Relaxed structures: Fm-3m ScS(100) on Fd-3m Si(100)

9 cells of ScS(100) on 8 of Si(100), with [01-1] along [001]; the film is strained by −1.6% and −1.6% in the plane and +0.6% along its normal. The learned potential PET-MAD placed the film on the substrate, for up to three pairs of terminations. DFT then relaxed up to 6 Å on each side of the interface, with the rest of the substrate held and the rest of the film rigid, and the same atoms of each slab alone.

The interface (16 H, 45 S, 45 Sc and 136 Si atoms), relaxed in r2SCAN+rVV10:
242
Lattice="7.6806 7.6806 0 -7.6806 7.6806 0 0 0 50.4" pbc="T T F"
H -1.917 5.5 7.07
H 1.923 5.5 7.07
H -5.758 9.34 7.07
H -1.918 9.34 7.07
H 1.923 9.34 7.07
H 5.763 9.34 7.07
H -1.917 13.18 7.07
H 1.923 13.18 7.07
H -1.926 3.691 8.22
H 1.915 3.691 8.22
H -5.766 7.531 8.22
H -1.926 7.531 8.22
H 1.915 7.531 8.22
H 5.755 7.531 8.22
H -1.926 11.371 8.22
H 1.915 11.371 8.22
Si -1.92 2.223 8.444
Si 1.92 2.223 8.444
Si -5.761 6.063 8.444
Si -1.92 6.063 8.444
Si 1.92 6.063 8.444
Si 5.76 6.063 8.444
Si -1.92 9.904 8.444
Si 1.92 9.904 8.444
Si -0.001 1.895 9.735
Si -3.842 5.736 9.735
Si -0.001 5.736 9.735
Si 3.839 5.736 9.735
Si -3.842 9.576 9.735
Si -0.001 9.576 9.735
Si 3.839 9.576 9.735
Si -0.001 13.416 9.735
Si 0 3.818 11.092
Si -3.84 7.658 11.092
Si 0 7.658 11.092
Si 3.84 7.658 11.092
Si -3.84 11.499 11.092
Si 0 11.499 11.092
Si 3.84 11.498 11.092
Si 0 15.339 11.092
Si -1.92 3.842 12.448
Si 1.92 3.842 12.448
Si -5.761 7.683 12.448
Si -1.921 7.683 12.448
Si 1.92 7.683 12.448
Si 5.76 7.683 12.448
Si -1.92 11.523 12.448
Si 1.92 11.523 12.448
Si -1.92 1.92 13.802
Si 1.92 1.92 13.802
Si -5.76 5.76 13.802
Si -1.92 5.76 13.802
Si 1.92 5.76 13.802
Si 5.76 5.76 13.802
Si -1.92 9.601 13.802
Si 1.92 9.601 13.802
Si 0 1.92 15.16
Si -3.84 5.76 15.16
Si 0 5.76 15.16
Si 3.84 5.76 15.16
Si -3.84 9.601 15.16
Si 0 9.601 15.16
Si 3.84 9.601 15.16
Si 0 13.441 15.16
Si 0 0 16.518
Si -3.84 3.84 16.518
Si 0 3.84 16.518
Si 3.84 3.84 16.518
Si -3.84 7.681 16.518
Si 0 7.681 16.518
Si 3.84 7.681 16.518
Si 0 11.521 16.518
Si -1.92 3.84 17.875
Si 1.92 3.84 17.875
Si -5.76 7.681 17.875
Si -1.92 7.681 17.875
Si 1.92 7.681 17.875
Si 5.76 7.681 17.875
Si -1.92 11.521 17.875
Si 1.92 11.521 17.875
Si -1.92 1.92 19.233
Si 1.92 1.92 19.233
Si -5.76 5.76 19.233
Si -1.92 5.76 19.233
Si 1.92 5.76 19.233
Si 5.76 5.76 19.233
Si -1.92 9.601 19.233
Si 1.92 9.601 19.233
Si 0 1.92 20.591
Si -3.84 5.76 20.591
Si 0 5.76 20.591
Si 3.84 5.76 20.591
Si -3.84 9.601 20.591
Si 0 9.601 20.591
Si 3.84 9.601 20.591
Si 0 13.441 20.591
Si 0 0 21.949
Si -3.84 3.84 21.949
Si 0 3.84 21.949
Si 3.84 3.84 21.949
Si -3.84 7.681 21.949
Si 0 7.681 21.949
Si 3.84 7.681 21.949
Si 0 11.521 21.949
Si -1.92 3.84 23.306
Si 1.92 3.84 23.306
Si -5.76 7.681 23.306
Si -1.92 7.681 23.306
Si 1.92 7.681 23.306
Si 5.76 7.681 23.306
Si -1.92 11.521 23.306
Si 1.92 11.521 23.306
Si -1.92 1.92 24.664
Si 1.92 1.92 24.664
Si -5.76 5.76 24.664
Si -1.92 5.76 24.664
Si 1.92 5.76 24.664
Si 5.76 5.76 24.664
Si -1.92 9.601 24.664
Si 1.92 9.601 24.664
Si -3.84 5.762 25.971
Si 3.84 5.784 25.954
Si -3.84 9.574 25.954
Si 3.84 9.596 25.971
Si 0 1.907 26.089
Si 0 5.771 26.089
Si 0 9.587 26.089
Si -0.001 13.452 26.088
Si 3.839 3.839 27.204
Si -3.842 7.677 27.301
Si 3.839 7.681 27.3
Si 3.839 11.519 27.264
Si -0.027 3.839 27.466
Si -0.002 7.679 27.531
Si 7.678 7.679 27.531
Si 0.023 11.52 27.466
Si -2.035 3.838 28.739
Si 2.022 3.838 28.665
Si -2.026 11.519 28.665
Si 2.031 11.519 28.738
Si -5.649 7.677 28.793
Si -2.036 7.678 28.794
Si 2.032 7.679 28.793
Si 5.644 7.678 28.794
Si 2.637 5.705 29.952
Si 5.037 5.705 29.953
Si -5.043 9.65 29.952
Si -2.643 9.651 29.952
Si -5.126 5.737 30.061
Si -2.56 5.737 30.063
Si 2.555 9.62 30.06
Si 5.121 9.62 30.061
Sc 3.834 11.515 31.828
Sc 1.444 3.835 31.866
Sc -1.455 11.515 31.868
Sc 3.835 6.306 32.43
Sc -3.846 9.043 32.43
Sc -6.335 6.354 32.666
Sc -1.356 6.354 32.667
Sc 1.345 8.996 32.666
Sc 6.325 8.996 32.667
S 1.223 1.285 32.794
S -1.223 3.835 32.766
S 3.834 3.834 32.824
S 1.223 6.384 32.795
S -1.234 8.965 32.795
S 1.211 11.515 32.765
S -1.234 14.065 32.796
S -3.846 6.426 32.933
S 3.835 8.922 32.931
S 3.834 6.388 35.333
S -3.847 8.961 35.333
Sc 1.261 1.269 35.4
Sc -1.266 3.834 35.383
S 1.28 3.834 35.367
Sc 3.834 3.834 35.446
Sc -3.847 6.417 35.448
S -1.286 6.396 35.37
Sc 1.261 6.399 35.401
Sc -1.274 8.95 35.4
Sc 3.834 8.931 35.447
S 1.274 8.953 35.369
S 6.394 8.953 35.37
S -1.293 11.515 35.367
Sc 1.253 11.515 35.383
S 3.834 11.515 35.364
Sc -1.274 14.08 35.401
S 1.274 14.077 35.37
S 1.273 1.274 38.006
S -1.287 3.834 38.006
Sc 1.273 3.834 38.006
S 3.834 3.834 38.006
S -3.847 6.394 38.006
Sc -1.287 6.394 38.006
S 1.273 6.394 38.006
Sc 3.834 6.394 38.006
S 6.394 6.394 38.006
Sc -3.847 8.955 38.006
S -1.287 8.954 38.006
Sc 1.273 8.955 38.006
S 3.834 8.954 38.006
Sc 6.394 8.954 38.006
Sc -1.287 11.515 38.006
S 1.273 11.515 38.006
Sc 3.834 11.515 38.006
Sc 1.273 14.075 38.006
S 1.271 3.828 40.554
S -1.289 6.388 40.554
S 3.831 6.388 40.554
S -3.85 8.948 40.554
S 1.271 8.948 40.554
S 6.391 8.948 40.554
S -1.289 11.508 40.554
S 3.831 11.508 40.554
S 1.271 14.068 40.554
Sc -1.288 3.828 40.654
Sc -3.848 6.388 40.654
Sc 1.272 6.388 40.654
Sc -6.409 8.948 40.654
Sc -1.288 8.948 40.654
Sc 3.832 8.948 40.654
Sc -3.848 11.508 40.654
Sc 1.272 11.508 40.654
Sc -1.288 14.069 40.654
Sc 1.27 3.83 43.019
Sc -1.29 6.39 43.019
Sc 3.83 6.39 43.019
Sc -3.85 8.95 43.019
Sc 1.27 8.95 43.019
Sc 6.39 8.95 43.019
Sc -1.29 11.511 43.019
Sc 3.83 11.511 43.019
Sc 1.27 14.071 43.019
S 1.27 1.269 43.356
S -1.29 3.829 43.356
S 3.83 3.829 43.356
S -3.851 6.39 43.356
S 1.27 6.39 43.356
S 6.39 6.39 43.356
S -1.29 8.95 43.356
S 3.83 8.95 43.356
S 1.27 11.51 43.356

The strained slab of Fm-3m ScS(100) alone (45 S and 45 Sc atoms), relaxed in r2SCAN+rVV10:
90
Lattice="7.6806 7.6806 0 -7.6806 7.6806 0 0 0 24" pbc="T T F"
S 1.272 1.273 6.608
S -1.289 3.833 6.608
S 3.832 3.833 6.608
S -3.849 6.393 6.608
S 1.272 6.393 6.608
S 6.392 6.393 6.608
S -1.289 8.953 6.608
S 3.832 8.953 6.608
S 1.272 11.513 6.608
Sc 1.272 3.833 6.983
Sc -1.289 6.393 6.983
Sc 3.832 6.393 6.983
Sc -3.849 8.953 6.983
Sc 1.272 8.953 6.983
Sc 6.392 8.953 6.983
Sc -1.289 11.514 6.983
Sc 3.832 11.514 6.983
Sc 1.271 14.074 6.983
Sc 1.272 1.273 9.316
Sc -1.288 3.833 9.316
Sc 3.833 3.833 9.316
Sc -3.848 6.393 9.316
Sc 1.272 6.393 9.316
Sc 6.393 6.393 9.316
Sc -1.288 8.953 9.316
Sc 3.833 8.953 9.316
Sc 1.272 11.513 9.316
S 1.273 3.833 9.457
S -1.288 6.393 9.457
S 3.833 6.393 9.457
S -3.848 8.953 9.457
S 1.273 8.953 9.457
S 6.393 8.953 9.457
S -1.288 11.514 9.457
S 3.833 11.514 9.457
S 1.273 14.074 9.457
S 1.273 1.276 12.004
S -1.287 3.836 12.004
Sc 1.273 3.836 12.004
S 3.833 3.836 12.004
S -3.847 6.396 12.004
Sc -1.287 6.396 12.004
S 1.273 6.396 12.004
Sc 3.833 6.396 12.004
S 6.394 6.396 12.004
Sc -3.847 8.956 12.004
S -1.287 8.956 12.004
Sc 1.273 8.956 12.004
S 3.833 8.956 12.004
Sc 6.394 8.956 12.004
Sc -1.287 11.516 12.004
S 1.273 11.516 12.004
Sc 3.833 11.516 12.004
Sc 1.273 14.077 12.004
S 1.271 3.829 14.552
S -1.29 6.39 14.552
S 3.831 6.389 14.552
S -3.85 8.95 14.552
S 1.271 8.95 14.552
S 6.391 8.95 14.552
S -1.29 11.51 14.552
S 3.831 11.51 14.552
S 1.271 14.07 14.552
Sc -1.288 3.83 14.651
Sc -3.849 6.39 14.651
Sc 1.272 6.39 14.651
Sc -6.409 8.95 14.651
Sc -1.288 8.95 14.651
Sc 3.832 8.95 14.651
Sc -3.849 11.51 14.651
Sc 1.272 11.51 14.651
Sc -1.288 14.07 14.651
Sc 1.27 3.832 17.017
Sc -1.29 6.392 17.017
Sc 3.83 6.392 17.017
Sc -3.851 8.952 17.017
Sc 1.27 8.952 17.017
Sc 6.39 8.952 17.017
Sc -1.29 11.512 17.017
Sc 3.83 11.512 17.017
Sc 1.27 14.072 17.017
S 1.27 1.271 17.354
S -1.29 3.831 17.354
S 3.83 3.831 17.354
S -3.851 6.391 17.354
S 1.27 6.391 17.354
S 6.39 6.391 17.354
S -1.29 8.951 17.354
S 3.83 8.951 17.354
S 1.27 11.512 17.354
